Relaxed crystal structures

SmPtAs (P63/mmc), relaxed in r2SCAN:
{"group": "P6_3/mmc", "cell": {"a": 4.301, "c": 15.715}, "sites": [["Sm", "2a", 0, 0, 0], ["Sm", "2b", 0, 0, 0.25], ["Pt", "4f", "1/3", "2/3", 0.132], ["As", "4f", "1/3", "2/3", 0.619]]}

Li3Pt3As2 (Cmcm), relaxed in r2SCAN:
{"group": "Cmcm", "cell": {"a": 4.234, "b": 8.967, "c": 12.842}, "sites": [["Li", "4c", 0, 0.229, 0.25], ["Li", "8f", 0, 0.4403, 0.0982], ["Pt", "4c", 0, 0.9311, 0.25], ["Pt", "8f", 0, 0.1186, 0.066], ["As", "8f", 0, 0.2472, 0.6082]]}

Sr2PtAs2 (Cmc21), relaxed in r2SCAN:
{"group": "Cmc2_1", "cell": {"a": 3.955, "b": 11.033, "c": 11.788}, "sites": [["Sr", "4a", 0, 0.1721, 0.43], ["Sr", "4a", 0, 0.5692, 0.1499], ["Pt", "4a", 0, 0.8705, 0.2694], ["As", "4a", 0, 0.4518, 0.385], ["As", "4a", 0, 0.283, 0.1613]]}

SrLaPtAs2 (C2/m), relaxed in r2SCAN:
{"group": "C2/m", "cell": {"a": 11.28, "b": 4.385, "c": 11.082, "beta": 113.06}, "sites": [["Sr", "4i", 0.08, 0, 0.3981], ["La", "4i", 0.3034, 0, 0.8531], ["Pt", "4i", 0.4306, 0, 0.1741], ["As", "4i", 0.0591, 0, 0.9224], ["As", "4i", 0.3346, 0, 0.3511]]}

BaPtAs2 (Cmcm), relaxed in r2SCAN:
{"group": "Cmcm", "cell": {"a": 5.36, "b": 12.596, "c": 6.321}, "sites": [["Ba", "4c", 0, 0.3543, 0.25], ["Pt", "4a", 0, 0, 0], ["As", "8g", 0.2657, 0.1061, 0.25]]}

Li3Pt3As2 (I213), relaxed in r2SCAN:
{"group": "I2_13", "cell": {"a": 9.082}, "sites": [["Li", "12b", 0.8962, 0, 0.25], ["Pt", "12b", 0.1782, 0, 0.25], ["As", "8a", 0.2548, 0.2548, 0.2548]]}
